Relaxed crystal structures

Co3(C2O4)(SeO3)2 (C2/m), relaxed in r2SCAN+U:
{"group": "C2/m", "cell": {"a": 9.212, "b": 6.532, "c": 7.818, "beta": 117.24}, "sites": [["Co", "2a", 0, 0, 0], ["Co", "4i", 0.3085, 0, 0.8186], ["C", "4i", 0.043, 0, 0.4345], ["Se", "4i", 0.3414, 0, 0.2575], ["O", "4i", 0.0508, 0, 0.7444], ["O", "4i", 0.1953, 0, 0.5161], ["O", "4i", 0.4418, 0, 0.1219], ["O", "8j", 0.197, 0.1882, 0.1527]]}

CoGa2O4 (P4122), relaxed in r2SCAN+U:
{"group": "P4_122", "cell": {"a": 5.898, "c": 8.257}, "sites": [["Co", "4a", 0, 0.2418, 0], ["Ga", "4b", 0.5, 0.2431, 0], ["Ga", "4c", 0.2567, 0.2567, 0.375], ["O", "8d", 0.9916, 0.7369, 0.248], ["O", "8d", 0.5142, 0.2619, 0.2395]]}
